Relaxed point defects in AgSbS (Pnma)

Each is one defect in a periodic cell, named by the atoms that it adds and removes. Nearby atoms may have rearranged, and its site needn't be the most stable one. Unless it was free, the lattice is the bulk crystal's, which may come from another functional.

P in place of one S atom (Ag32PS31Sb32, charge -1), relaxed in r2SCAN+rVV10:
96
Lattice="0 8.4018 12.2933 0 8.4018 -12.2933 -12.3576 8.4018 0" pbc="T T T"
S -2.064 9.452 -11.047
S -8.245 13.607 -10.436
Sb -12.099 17.854 -10.274
Ag -3.975 9.45 -9.39
Ag -8.364 15.791 -9.09
Sb -0.154 7.392 -8.283
S -4.116 11.565 -8.029
S -10.27 15.714 -7.347
Sb -6.361 11.555 -7.088
Sb -6.408 15.706 -7.123
Ag -2.175 7.378 -6.384
Ag -2.184 11.545 -6.391
Ag -10.127 17.853 -6.01
Ag -10.124 13.634 -5.927
Sb -5.963 9.452 -5.153
Sb -5.961 13.644 -5.142
S -2.063 5.276 -4.979
S -2.053 9.463 -4.953
S -2.052 13.638 -4.977
S -8.23 9.449 -4.263
S -8.256 17.857 -4.287
S -8.23 13.629 -4.249
Sb -12.142 17.861 -4.062
Sb -12.169 13.654 -4.048
Sb -12.159 22.061 -4.043
Ag -3.929 13.672 -3.259
Ag -3.931 5.232 -3.248
Ag -3.94 9.457 -3.236
Ag -8.373 15.755 -2.888
Ag -8.365 19.958 -2.884
Ag -8.342 11.536 -2.814
Sb -0.217 3.155 -2.117
Sb -0.188 7.362 -2.109
Sb -0.187 11.548 -2.103
S -4.068 7.333 -1.868
S -4.065 11.578 -1.866
S -4.095 15.78 -1.878
S -10.312 11.536 -1.218
S -10.28 15.739 -1.213
S -10.277 19.967 -1.213
Sb -6.335 7.401 -0.954
Sb -6.358 15.748 -0.981
Sb -6.355 19.956 -0.975
Sb -6.328 11.494 -0.946
Ag -2.197 3.136 -0.17
Ag -2.205 7.373 -0.173
Ag -2.202 11.535 -0.167
Ag -2.201 15.772 -0.181
Ag -9.873 9.461 0.183
Ag -10.119 13.623 0.186
Ag -10.119 17.855 0.164
Ag -10.133 22.09 0.177
Sb -5.989 5.261 0.951
Sb -5.968 9.445 1.035
Sb -5.985 13.638 0.955
Sb -5.97 17.848 0.968
S -2.052 5.255 1.206
S -2.027 9.454 1.237
S -2.051 13.66 1.204
S -8.238 13.696 1.87
S -8.233 17.855 1.865
P -8.249 9.448 1.952
Sb -12.143 13.646 2.099
Sb -12.113 17.854 2.11
Sb -12.145 22.067 2.101
Ag -3.983 5.264 2.853
Ag -3.946 9.444 2.895
Ag -3.978 13.639 2.855
Ag -8.367 11.501 3.208
Ag -8.351 15.773 3.289
Ag -8.363 19.941 3.283
Sb -0.159 3.111 4.005
Sb -0.171 7.346 4.04
Sb -0.169 11.558 4.038
S -4.134 7.339 4.285
S -4.138 11.557 4.273
S -4.11 15.739 4.271
S -10.277 11.588 4.944
S -10.271 15.76 4.951
S -10.271 19.945 4.955
Sb -6.408 11.604 5.169
Sb -6.355 15.75 5.211
Ag -2.207 7.345 5.931
Ag -2.212 11.572 5.917
Ag -10.126 13.67 6.357
Ag -10.13 17.851 6.365
Sb -6.007 9.454 7.071
Sb -5.96 13.657 7.155
S -2.081 9.462 7.307
S -8.233 13.67 8.035
Sb -12.184 17.864 8.232
Ag -3.998 9.452 8.972
Ag -8.352 15.756 9.471
Sb -0.213 7.358 10.174
S -4.092 11.523 10.422
S -10.31 15.776 11.077

P in place of one S atom (Ag32PS31Sb32, atomic moments summing to 0.6 μB), relaxed in r2SCAN+rVV10:
96
Lattice="0 8.4018 12.2933 0 8.4018 -12.2933 -12.3576 8.4018 0" pbc="T T T"
S -2.045 9.457 -11.078
S -8.236 13.579 -10.413
Sb -12.113 17.847 -10.212
Ag -3.947 9.44 -9.421
Ag -8.386 15.76 -9.113
Sb -0.165 7.363 -8.245
S -4.11 11.544 -8.03
S -10.268 15.693 -7.336
Sb -6.359 11.538 -7.093
Sb -6.418 15.716 -7.14
Ag -2.204 7.359 -6.354
Ag -2.199 11.553 -6.367
Ag -10.117 17.849 -6.03
Ag -10.114 13.611 -5.908
Sb -5.951 13.646 -5.176
Sb -5.958 9.45 -5.146
S -2.036 5.233 -4.989
S -2.051 9.458 -4.951
S -2.029 13.668 -4.987
S -8.226 9.457 -4.255
S -8.251 17.856 -4.287
S -8.203 13.632 -4.247
Sb -12.134 17.854 -4.074
Sb -12.15 13.639 -4.034
Sb -12.145 22.059 -4.028
Ag -3.912 5.214 -3.285
Ag -3.91 13.678 -3.294
Ag -3.927 9.452 -3.228
Ag -8.388 15.756 -2.894
Ag -8.394 19.957 -2.89
Ag -8.385 11.548 -2.825
Sb -0.206 3.139 -2.101
Sb -0.187 7.362 -2.119
Sb -0.19 11.533 -2.112
S -4.095 7.311 -1.899
S -4.093 11.593 -1.895
S -4.107 15.777 -1.906
S -10.302 11.505 -1.182
S -10.284 15.726 -1.21
S -10.287 19.962 -1.201
Sb -6.348 7.372 -0.966
Sb -6.344 11.528 -0.958
Sb -6.362 15.753 -0.984
Sb -6.366 19.944 -0.98
Ag -2.232 3.138 -0.201
Ag -2.216 7.361 -0.209
Ag -2.219 11.562 -0.2
Ag -2.229 15.779 -0.202
Ag -10.12 13.612 0.19
Ag -10.109 17.839 0.167
Ag -10.124 22.076 0.19
Ag -9.936 9.45 0.285
Sb -5.988 5.244 0.951
Sb -5.988 9.446 0.988
Sb -5.986 13.655 0.957
Sb -5.968 17.846 0.96
S -2.053 5.251 1.18
S -2.035 9.457 1.181
S -2.052 13.668 1.186
S -8.236 13.723 1.88
S -8.228 17.848 1.868
P -8.219 9.452 2.009
Sb -12.15 13.64 2.092
Sb -12.13 17.846 2.079
Sb -12.149 22.07 2.1
Ag -3.958 5.231 2.848
Ag -3.936 9.434 2.845
Ag -3.956 13.649 2.854
Ag -8.392 11.543 3.182
Ag -8.388 15.789 3.319
Ag -8.387 19.912 3.313
Sb -0.166 3.136 4.035
Sb -0.198 7.349 4.018
Sb -0.19 11.543 4.013
S -4.161 7.337 4.231
S -4.165 11.54 4.225
S -4.108 15.744 4.266
S -10.273 11.602 4.955
S -10.31 15.755 4.964
S -10.304 19.936 4.962
Sb -6.419 11.584 5.151
Sb -6.356 15.762 5.201
Ag -2.248 7.356 5.895
Ag -2.243 11.55 5.88
Ag -10.116 13.679 6.389
Ag -10.124 17.844 6.371
Sb -6.013 9.451 7.052
Sb -5.949 13.653 7.118
S -2.069 9.456 7.296
S -8.202 13.672 8.046
Sb -12.176 17.852 8.24
Ag -3.985 9.446 8.95
Ag -8.393 15.766 9.456
Sb -0.201 7.357 10.195
S -4.111 11.517 10.389
S -10.298 15.789 11.113

One Ag vacancy (Ag23S24Sb24), relaxed in r2SCAN+rVV10:
71
Lattice="0 0 12.2933 12.3576 0 12.2933 0 12.6028 24.5867" pbc="T T T"
Ag 2.225 1.05 6.35
S 4.105 1.05 8.058
Sb 0.184 1.05 8.253
S 2.004 2.987 11.218
Ag 2.226 5.167 12.416
Sb 6.342 1.05 13.287
S 10.395 1.05 13.506
S 4.04 1.05 14.008
Sb 0.379 1.05 14.245
Sb 0.222 5.261 14.4
Ag 8.448 1.05 15.141
Ag 3.987 3.059 15.496
S 8.25 3.147 16.563
S 2.11 3.151 17.229
S 2.083 7.352 17.249
Sb 5.985 3.141 17.459
Ag 10.225 3.139 18.167
Ag 2.23 5.242 18.638
Sb 6.349 1.05 19.418
Sb 6.355 5.231 19.415
S 10.297 1.05 19.61
S 4.109 5.215 20.353
Sb 0.218 5.238 20.554
Sb 0.218 9.465 20.554
Ag 8.409 1.05 21.304
Ag 8.415 5.244 21.294
Ag 3.968 7.352 21.706
Ag 3.85 3.137 21.815
Sb 12.19 3.143 22.498
S 8.259 3.152 22.713
S 8.265 7.352 22.699
S 2.076 7.352 23.409
Sb 5.997 3.131 23.618
Sb 6.007 7.352 23.612
Ag 10.148 3.141 24.403
Ag 2.226 9.536 24.709
Sb 6.37 5.243 25.544
Sb 6.37 9.46 25.544
S 10.314 5.254 25.797
S 4.114 5.24 26.449
S 4.114 9.463 26.449
Sb 0.222 9.442 26.694
Ag 8.395 5.259 27.464
Ag 8.395 9.445 27.464
Ag 3.968 7.352 27.83
Ag 3.987 11.645 27.789
Sb 12.238 3.077 28.546
Sb 12.179 7.352 28.64
S 8.23 7.352 28.888
S 2.11 11.552 29.522
Sb 5.968 7.352 29.789
Sb 5.985 11.562 29.753
Ag 10.15 7.352 30.558
Ag 2.23 9.461 30.931
Sb 6.355 9.472 31.708
S 10.326 5.223 31.915
S 10.326 9.48 31.915
S 4.109 9.488 32.646
Ag 8.415 9.459 33.587
Ag 3.85 11.566 34.109
Sb 12.189 7.352 34.767
Sb 12.19 11.56 34.792
S 8.259 11.551 35.006
S 2.004 11.716 35.805
Sb 5.997 11.572 35.912
Ag 10.162 7.352 36.683
Ag 10.148 11.562 36.697
S 10.314 9.45 38.091
Sb 12.238 11.626 40.839
S 8.25 11.556 41.15
Ag 10.225 11.564 42.753

One S vacancy (Ag16S15Sb16), relaxed in r2SCAN+rVV10:
47
Lattice="0 8.4018 -6.1467 0 -8.4018 -6.1467 -12.3576 0 0" pbc="T T T"
Sb -6.555 1.036 -11.118
S -2.034 1.058 -11.057
Sb -12.125 1.058 -10.169
Ag -4.16 1.049 -9.563
Ag -8.413 -0.437 -9.459
Ag -8.423 2.521 -9.464
Ag -4.042 -3.233 -9.409
Sb -0.11 -5.279 -8.166
Sb -0.057 -1.063 -8.229
Sb -0.056 3.173 -8.225
S -4.137 -1.063 -8.055
S -4.14 3.163 -8.058
S -4.152 -5.317 -7.917
S -10.065 -0.997 -7.504
S -10.065 3.11 -7.501
S -10.217 -5.314 -7.208
Sb -6.434 -1.036 -7.215
Sb -6.437 3.127 -7.211
Sb -6.442 -5.308 -7.069
Ag -2.196 -1.043 -6.42
Ag -2.2 3.148 -6.42
Ag -2.196 -5.227 -6.324
Ag -2.197 7.335 -6.32
Ag -10.101 -3.066 -5.964
Ag -10.095 5.181 -5.961
Ag -10.139 1.059 -5.946
Ag -9.584 -7.355 -5.543
Sb -6.069 -3.133 -5.208
Sb -6.044 1.045 -5.221
Sb -6.059 5.227 -5.205
S -2.085 -3.103 -4.885
S -2.079 1.052 -4.937
S -2.076 5.211 -4.887
S -8.279 -3.324 -4.185
S -8.278 1.039 -4.224
S -8.266 5.407 -4.177
Sb -12.155 -3.093 -4.037
Sb -12.165 1.058 -4.044
Sb -12.145 5.209 -4.038
Ag -4.047 -3.063 -3.258
Ag -4.027 1.053 -3.311
Ag -8.423 -1.151 -2.871
Ag -8.427 3.227 -2.868
Sb -0.113 -1.008 -2.019
S -4.15 -0.982 -1.77
S -10.218 -0.975 -1.068
Sb -6.442 -1.015 -0.922

One S vacancy (Ag16S15Sb16, charge -4), loosely relaxed in r2SCAN+rVV10:
47
Lattice="0 8.4018 -6.1467 0 -8.4018 -6.1467 -12.3576 0 0" pbc="T T T"
S -2.229 0.971 -10.768
Sb -12.065 1.042 -10.52
Sb -7.81 1.284 -10.178
Ag -4.805 1.288 -9.92
Ag -3.7 -2.999 -9.405
Ag -8.26 -1.238 -9.205
Ag -8.357 3.603 -8.878
Sb -0.101 3.083 -8.468
S -3.13 -5.226 -8.44
Sb -0.025 -0.947 -8.434
S -4.198 -0.804 -8.233
S -4.119 3.14 -8.137
Sb -0.569 -5.278 -8.013
S -10.19 -5.182 -7.611
S -10.163 -0.987 -7.419
S -10.326 3.297 -7.304
Sb -6.364 -1.156 -7.133
Sb -6.283 3.384 -7.038
Ag -2.185 -1.169 -6.705
Ag -2.136 3.133 -6.516
Ag -2.147 7.622 -6.425
Sb -6.098 -6.388 -6.272
Ag -10.135 -3.245 -6.075
Ag -3.385 -5.682 -5.969
Ag -9.753 -7.02 -5.938
Ag -10.123 1.121 -5.926
Ag -10.037 5.382 -5.727
Sb -6.104 -3.366 -5.322
Sb -5.978 1.046 -5.273
S -1.954 0.943 -5.17
S -1.922 5.323 -5.167
S -2.098 -3.19 -5.13
Sb -5.822 5.4 -5.057
S -8.333 -2.863 -4.37
S -8.185 1.042 -4.253
Sb -12.195 -3.098 -4.204
S -8.066 4.931 -4.185
Sb -12.195 1.218 -3.993
Sb -12.18 5.077 -3.95
Ag -4.089 -3.166 -3.534
Ag -3.892 1.043 -3.448
Ag -8.178 -1.039 -2.626
Ag -7.914 2.551 -2.219
Sb -0.1 -1.019 -2.134
S -3.975 -1.094 -2.006
S -10.221 -0.989 -1.128
Sb -6.15 -0.871 -0.871

One S vacancy (Ag16S15Sb16, charge -3, atomic moments summing to 0.5 μB), loosely relaxed in r2SCAN+rVV10:
47
Lattice="0 8.4018 -6.1467 0 -8.4018 -6.1467 -12.3576 0 0" pbc="T T T"
Ag -9.34 1.007 -11.504
Sb -6.532 1.095 -11.277
S -2.39 1.015 -10.785
Sb -11.928 1.042 -10.517
Ag -4.003 -3.01 -9.506
Ag -4.476 1.068 -9.493
Ag -8.455 2.405 -9.267
Ag -8.506 -0.361 -9.241
Sb -0.064 -0.902 -8.44
Sb -0.033 2.988 -8.435
S -3.939 -5.173 -8.116
Sb -0.114 -5.305 -8.033
S -4.226 -1.011 -7.93
S -4.224 3.158 -7.932
S -10.184 3.194 -7.354
Sb -6.252 -5.327 -7.256
S -10.235 -1.118 -7.325
S -10.155 -5.409 -7.246
Sb -6.556 3.167 -7.175
Sb -6.541 -1.061 -7.14
Ag -2.098 -1.047 -6.527
Ag -2.084 3.111 -6.531
Ag -2.3 -5.469 -6.198
Ag -2.276 7.5 -6.217
Ag -10.123 -3.214 -5.886
Ag -10.193 1.044 -5.937
Ag -10.115 5.267 -5.883
Sb -6.022 -3.254 -5.231
Sb -6.132 1.065 -5.208
Sb -6.029 5.348 -5.202
S -2.026 -3.116 -4.98
S -2.047 1.031 -4.967
S -2.017 5.177 -4.976
S -8.233 -3.478 -4.185
S -8.343 1.036 -4.161
S -8.242 5.56 -4.165
Sb -12.155 -3.072 -3.978
Sb -12.193 1.063 -3.953
Sb -12.147 5.156 -3.979
Ag -4 -3.236 -3.352
Ag -4.044 1.056 -3.345
Ag -8.388 -1.285 -2.894
Ag -8.368 3.358 -2.891
S -4.007 -1.09 -1.928
Sb -0.119 -0.998 -1.906
Sb -6.312 -0.963 -1.054
S -10.172 -0.936 -1.088
